Relaxed surfaces of Bi12SnO20 (I23)

Miller indices refer to the conventional cell with roughly a = 10.2 Å. A slab's termination, or an adsorbate's site, needn't be the most stable one. Unless it was free, the lattice is the bulk crystal's, which may come from another functional.

A (110) slab (24 Bi, 40 O and 2 Sn atoms), relaxed in r2SCAN with the first 28 atoms held:
66
Lattice="8.8855 0 0 -2.9618 8.3773 0 0 0 29.0208" pbc="T T F"
O 6.567 1.489 11.692
Bi 0.111 6.396 11.921
Bi 3.719 7.672 12.054
Bi 0.111 2.185 12.276
O 3.617 5.115 12.488
O 2.372 0.006 12.643
O 6.567 6.24 12.816
Bi 5.993 4.265 13.092
Bi 3.719 1.433 13.314
O -0.785 3.64 13.452
O 8.295 0.567 13.635
O 1.843 2.607 13.623
O 2.372 7.804 13.626
Bi 2.023 4.66 14.485
Bi -2.204 7.65 14.536
O 3.606 0.649 15.395
O 3.694 3.821 15.386
O 4.805 6.795 15.398
O 6.655 4.662 15.569
Bi 3.073 8.173 15.707
Bi -0.939 2.884 15.929
O 0.732 4.083 16.205
O 2.177 6.427 16.378
O 0.655 0.926 16.533
Bi 4.985 5.022 16.745
Bi 3.032 1.875 16.967
Bi 0.07 6.426 17.099
O 5.138 2.5 17.328
Bi 8.315 0.938 7.521
O 1.296 2.195 7.824
O -2.195 7.891 8.146
O 6.991 4.554 8.248
O 3.942 0.524 8.397
Bi 0.219 4.032 8.622
Bi 2.168 7.13 8.696
O 3.823 8.357 8.845
O -0.787 2.256 9.274
O 3.643 5.277 9.289
Bi 2.178 0.787 9.365
Bi 6.128 5.962 9.475
Bi 5.905 2.288 9.848
O -0.7 6.657 10.052
O 1.039 4.18 10.712
Sn 3.052 4.256 10.825
O 1.885 7.313 10.836
O 3.623 2.387 10.894
O 6.263 4.175 10.933
O 6.966 0.023 18.127
O 7.772 3.107 18.088
O 3.304 0.026 18.184
Sn 0.033 0.108 18.196
O 6.556 6.562 18.309
O 0.586 5.748 18.969
Bi 6.112 2.141 19.172
Bi 0.616 3.576 19.545
O 0.799 1.005 19.732
O 5.351 4.198 19.747
Bi 2.977 6.504 19.656
O 3.643 2.201 20.176
Bi 3.038 0.232 20.325
Bi 6.69 5.739 20.398
O 2.141 8.08 20.623
O -0.999 3.92 20.773
O 2.248 4.749 20.875
O 4.6 6.142 21.196
Bi 4.037 3.964 21.5

A (110) slab (24 Bi, 40 O and 2 Sn atoms), relaxed in r2SCAN with the first 26 atoms held:
66
Lattice="8.8855 0 0 -2.9618 8.3773 0 0 0 28.8376" pbc="T T F"
Bi 2.023 4.66 11.871
Bi -2.204 7.65 11.921
O 3.606 0.649 12.781
O 3.694 3.821 12.771
O 4.805 6.795 12.784
O 6.655 4.662 12.954
Bi 3.073 8.173 13.092
Bi -0.939 2.884 13.314
O 0.732 4.083 13.59
O 2.177 6.427 13.764
O 0.655 0.926 13.919
Bi 4.985 5.022 14.131
Bi 3.032 1.875 14.353
Bi 0.07 6.426 14.485
O 5.138 2.5 14.714
Sn 0 0 15.523
O 3.356 0 15.523
O 6.92 0 15.523
O -1.119 3.164 15.523
O -2.307 6.524 15.523
O 0.644 5.678 16.333
Bi 6.035 2.208 16.562
Bi 0.757 3.483 16.694
Bi 3.073 6.374 16.916
O 0.655 0.926 17.128
O 5.333 4.194 17.283
Bi 5.663 2.639 7.238
O 3.049 6.428 7.61
O 3.67 3.008 7.721
O 5.9 7.801 8.035
O 6.403 4.175 8.437
Sn 2.815 4.666 8.392
Bi -1.385 6.667 8.538
O 5.895 1.192 8.683
O 0.977 4.32 8.89
Bi 3.998 7.647 9.168
Bi 0.293 2.36 9.726
O -0.669 8.143 10.014
O 3.759 5.022 10.11
O 6.465 6.105 10.331
Bi 5.861 4.098 10.54
Bi 3.841 1.043 10.607
O -0.851 3.506 11.05
O 8.341 0.592 11.097
O 1.86 2.561 11.134
O 2.308 7.855 11.098
O 3.554 2.097 17.491
Bi 2.894 0.165 17.634
Bi 6.667 5.682 17.796
O 4.876 6.831 18.167
O -0.599 3.579 18.328
O 2.176 7.749 18.26
O 2.443 4.902 18.49
Bi 7.853 0.568 19.146
Bi 3.816 3.504 19.284
O 1.876 2.646 20.062
O 6.551 4.995 20.084
O -2.302 8.019 20.081
Bi 2.054 6.829 20.21
Bi -0.144 3.872 20.331
O 3.576 0.234 20.41
O 3.88 7.783 20.705
O -0.692 2.005 20.887
O 3.7 5.119 20.992
Bi 1.849 0.941 21.285
Bi 5.405 6.209 21.363

A (211) slab (36 Bi, 60 O and 3 Sn atoms), relaxed in r2SCAN with the first 36 atoms held:
99
Lattice="8.8855 0 0 0 14.5099 0 0 0 27.5878" pbc="T T F"
O 0.644 6.445 11.419
Bi 5.993 1.171 11.805
O 6.567 12.577 11.98
Bi 3.073 5.862 12.115
Bi 0.111 13.471 12.137
Bi 0.07 8.293 12.167
O 2.177 9.015 12.168
O 6.579 7.255 12.265
O 8.1 0.809 12.429
O 4.805 4.515 12.536
O 4.805 9.995 12.536
Bi 2.023 2.209 12.813
O 1.843 0 13.093
Bi 6.681 10.857 13.391
Bi 3.719 13.339 13.413
O 2.372 11.767 13.545
O 2.177 4.686 13.57
O 6.655 2.752 13.751
Bi 3.073 9.686 13.914
O 3.694 1.933 14.013
O 0.394 7.255 14.118
O 3.958 7.255 14.118
Sn 5.924 7.255 14.118
O 8.295 12.75 14.124
Bi 0.07 5.046 14.195
O 0.732 2.569 14.591
Bi 4.985 3.653 14.59
O 5.333 11.758 14.686
O 0.644 9.998 14.767
Bi 7.947 1.393 14.952
O 6.579 5.65 15.045
O 6.579 8.86 15.045
Bi 0.757 12.079 15.551
O 3.606 13.7 15.607
Bi 0.07 8.426 15.993
O 0.644 5.322 16.169
O 6.647 13.35 7.607
Bi 6.005 0.755 7.845
O 8.142 1.279 8.053
Bi 6.361 6.302 8.136
Bi 0.065 13.461 8.103
O 3.752 0.735 8.291
O 1.645 2.981 8.437
O 5.652 8.194 8.46
Bi 7.908 9.485 8.74
O 8.129 7.251 8.798
O 2.138 12.538 8.786
Bi 3.531 3.016 9.292
O 8.178 4.592 9.374
Bi 0.928 5.854 9.357
O 8.187 12.082 9.503
Bi 0.051 2.323 9.639
O 3.852 10.227 9.599
Sn 2.876 14.245 9.727
O 0.882 0.118 9.877
O 6.197 0.081 9.942
O 5.452 5.627 9.902
O 0.709 9.291 9.929
Bi 6.022 12.314 9.924
Bi 2.157 11.031 10.414
Bi 4.907 8.682 10.542
O 6.719 9.821 10.454
O 6.327 2.788 10.558
O 2.413 4.443 10.618
O 3.296 1.53 10.818
O 3.654 13.022 11.059
Bi 6.697 4.784 11.334
Bi 3.163 6.199 16.213
Bi 3.009 1.062 16.293
Bi 5.931 13.099 16.275
O 0.738 0.078 16.433
O 5.193 1.723 16.355
O 7.784 2.773 16.74
O 2.177 8.004 16.745
O 7.747 11.707 16.694
Bi 5.065 9.515 16.995
O 4.776 7.249 17.217
Bi 6.759 6.107 17.33
Bi 0.617 3.843 17.732
O 5.307 4.593 17.695
O 5.238 11.869 17.813
O 6.794 9.16 18.041
Bi 6.198 2.193 18.089
O 0.672 9.818 18.108
O 3.386 0.041 18.234
O 7.052 0.15 18.19
O 2.492 5.484 18.308
Sn 0.103 14.411 18.287
Bi 3.074 12.3 18.569
O 8.016 4.85 18.69
Bi 7.835 10.978 18.684
O 3.643 9.738 18.77
O 0.638 12.62 18.827
Bi 2.08 8.456 18.854
O 3.674 2.732 19.122
Bi 4.057 4.703 19.411
O 0.968 1.169 19.515
Bi 2.943 0.759 20.184
O 3.254 13.109 20.438

A (111) slab (48 Bi, 80 O and 4 Sn atoms), relaxed in r2SCAN with the first 62 atoms held:
132
Lattice="14.5099 0 0 7.255 12.566 0 0 0 25.4605" pbc="T T F"
Bi 15.903 5.022 10.372
Bi 10.908 8.849 10.372
Bi 16.719 11.261 10.372
O 15.319 2.5 10.525
O 9.015 10.615 10.525
O 19.196 12.017 10.525
O 12.75 4.194 10.72
O 19.013 8.945 10.72
O 11.767 11.993 10.72
Sn 14.51 8.377 11.31
Bi 8.293 2.237 11.38
Bi 13.471 2.208 11.422
Bi 5.046 4.265 11.38
Bi 8.426 6.064 11.38
Bi 20.372 10.563 11.422
Bi 9.686 12.361 11.422
O 7.255 4.189 11.704
O 6.445 1.489 11.954
O 17.079 4.662 12.042
O 9.998 4.837 11.954
O 5.322 6.24 11.954
O 14.51 6.524 11.965
O 10.007 8.01 12.042
O 12.905 9.304 11.965
O 16.115 9.304 11.965
O 16.443 12.46 12.042
Bi 12.079 5.622 12.068
Bi 18.112 7.65 12.068
Bi 13.339 11.861 12.068
O 0 0 12.307
O 14.51 3.164 13.154
O 9.995 10.984 13.154
O 19.025 10.984 13.154
Bi 10.908 0.471 13.334
Bi 2.209 2.884 13.334
Bi 8.648 9.211 13.334
O 9.015 2.238 13.487
O 4.686 3.64 13.487
O 8.064 6.688 13.487
O 4.503 0.567 13.682
O 11.767 3.616 13.682
O 5.495 8.383 13.682
Sn 0 0 14.272
Bi 15.548 6.426 14.342
Bi 12.301 8.454 14.342
Bi 15.681 10.252 14.342
Bi 5.862 2.185 14.384
Bi 9.686 3.984 14.384
Bi 6.216 6.396 14.384
O 14.51 8.377 14.666
O 1.605 0.926 14.927
O 12.905 0.926 14.927
O 13.7 5.678 14.916
O 17.253 9.026 14.916
O 12.577 10.428 14.916
O 7.255 10.713 14.927
Bi 13.339 3.483 15.03
O 16.443 4.083 15.004
O 9.824 8.85 15.004
Bi 19.334 9.81 15.03
Bi 10.857 11.838 15.03
O 17.262 12.199 15.004
O 5.593 3.167 7.292
O 8.971 3.261 7.292
O 7.201 6.139 7.292
Bi 8.22 0.809 7.551
Bi 3.845 5.042 7.551
Bi 9.699 6.715 7.551
O 16.388 6.227 7.677
O 11.709 7.826 7.677
O 15.433 11.079 7.677
O 6.022 0.187 7.877
O 11.337 5.122 7.877
O 4.406 7.257 7.877
Sn 7.255 4.189 8.032
Bi 12.301 0.064 8.521
Bi 1.16 1.881 8.521
Bi 12.999 6.465 8.466
Bi 16.921 8.025 8.466
Bi 8.304 10.621 8.521
Bi 13.609 10.642 8.466
O 0 0 8.744
Bi 5.091 1.742 8.914
Bi 10.456 3.538 8.914
Bi 6.218 7.286 8.914
O 2.71 0.672 8.995
O 12.573 2.011 8.995
O 6.482 9.883 8.995
O 9.683 0.532 9.058
O 7.255 2.318 9.143
O 2.875 3.914 9.058
O 5.635 5.124 9.143
O 8.875 5.124 9.143
O 9.208 8.119 9.058
O 14.51 8.377 9.319
O 11.916 6.866 10.263
O 17.115 6.887 10.263
O 14.498 11.379 10.263
O 7.255 4.189 15.154
O 9.917 2.636 16.125
O 4.579 2.66 16.125
O 7.269 7.271 16.125
O 15.886 6.66 16.503
O 12.335 8.044 16.503
O 15.309 10.428 16.503
Bi 8.739 0.841 16.613
Bi 3.614 4.578 16.613
O 11.859 4.773 16.633
Bi 9.412 7.148 16.613
O 18.957 7.884 16.633
O 12.713 12.475 16.633
Bi 12.302 0.249 17.12
Bi 1.32 1.787 17.12
Sn 7.255 4.189 17.139
Bi 8.143 10.529 17.12
Bi 13.615 6.476 17.185
Bi 16.604 8.553 17.185
Bi 13.311 10.103 17.185
O 0 0 17.529
O 2.861 0.516 17.539
O 12.633 2.22 17.539
O 6.271 9.831 17.539
O 7.246 2.299 17.657
O 5.623 5.142 17.657
O 8.896 5.126 17.657
Bi 4.803 1.435 17.889
Bi 10.866 3.442 17.889
Bi 6.096 7.689 17.889
O 10.221 0.73 18.017
O 2.777 3.35 18.017
O 14.51 8.377 18.015
O 8.767 8.486 18.017

A (301) slab (48 Bi, 80 O and 4 Sn atoms), relaxed in r2SCAN with the first 48 atoms held:
132
Lattice="10.2601 0 0 5.13 16.2226 0 0 0 27.3425" pbc="T T F"
Bi 4.973 0.487 11.344
O 8.886 10.462 11.339
O 6.265 14.413 11.331
O 10.138 3.751 11.628
Bi 10.417 5.807 11.607
O 7.649 7.561 11.691
O 2.611 7.793 11.769
Sn 5.13 12.978 12.049
O 7.741 1.94 12.329
O 2.519 2.173 12.407
Bi 5.287 3.927 12.491
O 5.007 5.982 12.47
O 1.937 5.264 12.843
Bi 10.103 9.246 12.754
O 6.265 11.543 12.767
O 8.886 15.494 12.759
Bi 13.577 16.141 12.938
O 11.634 15.417 12.991
Bi 6.943 16.041 13.236
O 5.253 8.589 13.339
O 13.453 10.528 13.274
Bi 3.281 6.913 13.524
O 14.255 13.696 13.484
Bi 6.979 7.211 13.623
Bi 12.109 12.256 13.719
Bi 8.411 12.554 13.818
O 9.125 5.771 13.858
O 10.383 10.878 14.004
Bi 1.813 3.426 14.107
O 8.323 8.94 14.068
Bi 8.447 3.326 14.405
O 6.504 4.05 14.351
O 7.067 14.203 14.5
O 3.756 3.973 14.584
O 11.395 7.924 14.576
Bi 4.973 10.221 14.589
O 2.519 1.072 14.936
O 10.138 13.485 14.873
Bi 10.417 15.541 14.852
O 7.741 1.304 15.013
Sn 10.26 6.489 15.294
O 7.741 11.674 15.574
O 12.779 11.907 15.651
Bi 5.287 13.66 15.735
O 5.007 15.716 15.714
Bi 4.973 2.757 15.998
O 11.395 5.054 16.011
O 3.756 9.005 16.003
O 3.813 2.247 7.45
Bi 12.838 8.572 7.364
Bi 6.195 8.889 7.45
O 5.62 10.857 7.388
O 2.707 6.387 7.719
Bi 2.969 0.303 7.919
O 10.81 7.946 7.918
Bi 10.765 5.884 7.999
Bi 11.843 16.219 8.12
O 1.117 1.026 8.256
O 5.459 5.069 8.397
O 7.386 14.08 8.443
O 12.811 14.304 8.401
O 4.485 8.307 8.509
Bi 5.526 12.617 8.505
O 8.493 0.862 8.604
Sn 4.916 3.219 8.701
O 12.49 9.924 8.94
O 7.415 8.877 9.103
O 10.171 12.443 9.298
Bi 10.324 10.362 9.429
Bi 15.155 15.863 9.44
O 6.108 1.843 9.453
O 9.081 5.754 9.524
Bi 3.663 6.079 9.632
O 6.99 11.81 9.837
O 11.746 5.497 9.851
O 10.717 15.293 9.884
O 3.206 0.668 10.036
Bi 7.122 6.275 9.977
O 3.829 3.885 10.24
Bi 8.36 13.482 10.162
Bi 12.224 13.633 10.259
O 4.169 12.312 10.418
Bi 1.726 2.517 10.481
Bi 8.443 2.759 10.544
O 10.246 1.149 10.902
Bi 6.903 9.885 11.008
O 13.496 15.277 10.957
Bi 3.226 9.77 11.099
O 7.061 4.51 11.245
O 11.514 10.519 11.269
O 6.384 8.948 16.074
O 12.191 14.957 16.098
Bi 8.357 9.698 16.243
Bi 12.033 9.581 16.335
O 10.247 2.096 16.441
O 8.366 4.19 16.385
Bi 8.443 0.485 16.799
Bi 1.726 0.727 16.861
O 9.299 7.156 16.924
Bi 7.094 5.834 17.083
O 8.958 15.582 17.102
Bi 3.23 5.985 17.181
O 3.206 2.576 17.307
Bi 12.252 13.192 17.366
O 5.587 4.173 17.459
O 12.119 7.657 17.506
O 6.616 13.97 17.491
Bi 8.794 13.388 17.71
O 14.211 13.713 17.818
O 6.108 1.402 17.89
Bi 10.025 3.604 17.902
Bi 5.194 9.105 17.914
O 5.041 7.024 18.044
O 12.546 10.589 18.239
O 7.36 9.544 18.402
Sn 4.915 0.025 18.642
O 8.493 2.382 18.738
Bi 10.656 6.85 18.837
O 9.616 11.16 18.834
O 7.681 5.163 18.942
O 2.256 5.388 18.9
O 10.588 14.399 18.944
O 1.117 2.218 19.086
Bi 6.713 3.248 19.222
Bi 5.635 13.583 19.343
Bi 2.969 2.941 19.424
O 5.68 11.521 19.425
O 7.837 13.08 19.623
O 3.812 0.996 19.894
Bi 11.326 10.578 19.893
O 10.75 8.61 19.954
Bi 7.708 10.895 19.979
